Relaxed point defects in CuAg2PS4 (Pmn21)

Each is one defect in a periodic cell, named by the atoms that it adds and removes. Nearby atoms may have rearranged, and its site needn't be the most stable one. Unless it was free, the lattice is the bulk crystal's, which may come from another functional.

P in place of one Cu atom (Ag16Cu7P9S32, charge +2), loosely relaxed in r2SCAN:
64
Lattice="7.1964 6.9423 -6.363 7.1964 -6.9423 -6.363 -7.1964 6.9423 -6.363" pbc="T T T"
S 7.236 5.93 -16.801
Ag 5.055 4.693 -15.732
Ag 9.373 4.656 -15.722
S 3.566 7.997 -13.816
S 1.704 4.689 -13.253
S 5.473 4.671 -13.255
S 8.931 4.662 -13.25
S 1.699 11.692 -13.144
Cu 3.568 5.968 -12.769
P 7.204 5.608 -12.689
P -0.002 5.728 -12.659
P 0.007 12.769 -12.722
Ag 5.559 2.209 -12.556
Ag 8.832 2.2 -12.551
Ag 1.678 2.257 -12.577
Ag 1.644 9.169 -12.562
S 7.199 5.914 -10.684
S 7.205 -1.115 -10.633
S -0.007 5.885 -10.613
S 3.681 -0.604 -10.472
S 10.737 -0.573 -10.478
S 3.613 6.307 -10.466
S -2.197 2.352 -10.151
S 2.125 2.259 -10.113
S -1.898 9.199 -10.067
S 1.893 9.179 -10.077
S 5.442 2.253 -10.033
S 8.909 2.251 -10.031
P 0.031 0.963 -9.589
Cu -0.008 7.928 -9.581
Cu 7.182 0.866 -9.538
P 3.775 1.181 -9.478
P 10.618 1.226 -9.498
P -3.604 8.147 -9.502
P 3.595 8.121 -9.511
Ag 5.276 -2.298 -9.395
Ag 9.159 -2.263 -9.391
Ag 1.931 4.727 -9.4
Ag -1.964 4.761 -9.384
Ag 5.234 4.715 -9.319
Ag 9.163 4.704 -9.335
S -3.599 8.004 -7.453
S 3.59 7.988 -7.464
S 0.003 0.598 -7.418
S 3.638 1.045 -7.438
S 7.202 0.59 -7.254
S -0.001 7.542 -7.276
S 5.489 -2.248 -6.894
S -1.697 4.688 -6.912
S 1.702 4.683 -6.917
S 5.511 4.744 -6.767
Cu 3.622 -0.981 -6.388
Cu -3.555 5.973 -6.42
Cu 3.565 5.966 -6.418
Ag -1.69 2.243 -6.269
Ag 1.685 2.238 -6.258
P 0.004 5.734 -6.317
Ag 5.495 -4.688 -6.231
Ag 5.583 2.217 -6.186
S 3.57 -0.606 -4.095
S -1.895 2.216 -3.758
S 1.886 2.242 -3.745
Cu 0.001 1.011 -3.267
S -0.004 0.684 -0.914

P in place of one Cu atom (Ag16Cu7P9S32, charge +1, atomic moments summing to 0.6 μB), loosely relaxed in r2SCAN:
64
Lattice="7.1964 6.9423 -6.363 7.1964 -6.9423 -6.363 -7.1964 6.9423 -6.363" pbc="T T T"
S 7.255 6.354 -17.044
Ag 5.001 4.696 -15.587
Ag 9.341 4.703 -15.633
S 3.569 7.968 -13.777
S 8.906 4.639 -13.176
S 1.7 4.694 -13.213
S 1.72 11.666 -13.157
S 5.481 4.617 -13.146
Ag 1.417 2.223 -12.76
Cu 3.607 5.936 -12.726
P -0.009 5.719 -12.611
P 7.191 5.698 -12.642
Ag 5.59 2.159 -12.5
Ag 8.803 2.19 -12.51
Ag 1.655 9.169 -12.524
S 7.203 -1.188 -10.606
S -0.01 5.873 -10.562
S 7.202 5.884 -10.596
S 10.812 -0.606 -10.455
P 0.124 1.506 -10.513
S 3.636 -0.622 -10.446
S 3.606 6.328 -10.415
S 2.328 2.358 -10.284
S -2.244 2.363 -10.178
S 5.514 2.178 -9.961
S 8.905 2.168 -9.98
S -1.877 9.213 -10.008
S 1.871 9.203 -10.027
Cu 7.21 0.762 -9.471
Cu -0.003 7.928 -9.544
P 3.584 8.142 -9.477
P -3.599 8.162 -9.474
P 3.806 1.161 -9.444
P 10.632 1.186 -9.45
Ag 1.922 4.699 -9.351
Ag 5.232 -2.259 -9.335
Ag 9.186 -2.225 -9.347
Ag -1.984 4.742 -9.333
Ag 5.26 4.68 -9.313
Ag 9.154 4.66 -9.347
S -0.022 0.467 -7.356
S 3.604 1.037 -7.419
S -3.631 8.033 -7.419
S 3.59 8.009 -7.423
S 7.192 0.585 -7.189
S 0 7.494 -7.242
S -1.705 4.64 -6.863
S 1.713 4.636 -6.872
S 5.483 -2.255 -6.843
S 5.508 4.701 -6.753
Cu 3.589 -0.998 -6.365
P 7.211 5.824 -6.442
Cu -3.538 5.988 -6.41
Cu 3.566 5.963 -6.414
Ag 5.646 -4.743 -6.289
Ag 1.495 2.148 -6.266
Ag -1.555 2.15 -6.261
P 0.005 5.683 -6.295
Ag 5.552 2.2 -6.137
S 3.578 -0.588 -4.061
S -1.947 2.276 -3.752
S 1.939 2.298 -3.76
Cu 0.005 1.099 -3.521
S -0.056 0.544 -1.221
